Relaxed structures: Ag9In4 with Ni on 18 of 36 Ag sites and Al on 5 of 16 In sites

The cell and atoms relaxed within their starting symmetry. The learned potential PET-MAD chose the sites of any additives.

The crystal (Ag18Al5In11Ni18), relaxed in r2SCAN:
52
Lattice="10.2301 0.0167 0.0038 0.0228 8.8587 0.008 -0.0001 0.0078 8.8285" pbc="T T T"
Ag 9.81 2.956 0.018
Ag 9.787 5.892 0.032
Ag 3.877 8.84 0.044
Ag 6.84 8.79 0.043
Ag 9.67 8.861 0.048
In 3.785 2.838 0.075
Al 6.947 5.916 0.175
Ag 1.613 1.397 1.442
Ni 5.482 4.412 1.402
Ag 1.666 4.466 1.497
Ni 5.35 7.145 1.538
Ag 1.631 7.38 1.501
Ni 5.564 1.655 1.641
Ni 8.08 4.313 1.615
Ni 8.081 1.734 1.655
In 9.56 6.109 2.791
In 3.796 0.013 2.889
In 9.934 2.939 2.943
In 7.037 8.608 2.851
Ag 9.856 0.042 3.014
Ag 3.665 2.914 2.956
Ni 6.755 5.789 3.06
Al 6.592 3.214 3.242
In 4.014 5.697 3.173
Ni 5.479 1.361 4.448
Ni 8.081 1.623 4.419
Ag 1.706 4.406 4.44
Ni 8.334 4.435 4.449
Ag 1.695 7.38 4.404
Ag 1.736 1.425 4.508
Ni 5.467 7.435 4.529
Ni 8.095 7.154 4.65
In 4.059 3.13 5.733
Al 6.561 5.59 5.664
Ni 6.736 3.079 5.802
Ag 3.648 5.914 5.942
Ag 9.787 8.846 5.936
In 9.831 2.889 5.976
In 9.969 5.919 5.963
In 3.815 8.803 6.036
Al 6.889 8.874 5.953
Ni 8.057 7.123 7.201
Ni 5.477 1.594 7.273
Ni 8.058 1.614 7.26
Ni 8.073 4.488 7.284
Ni 5.563 7.159 7.285
Ag 1.653 1.422 7.416
Ag 1.724 4.342 7.417
Ni 5.467 4.451 7.512
Ag 1.601 7.438 7.464
Al 6.863 2.971 8.801
In 3.72 5.947 8.81
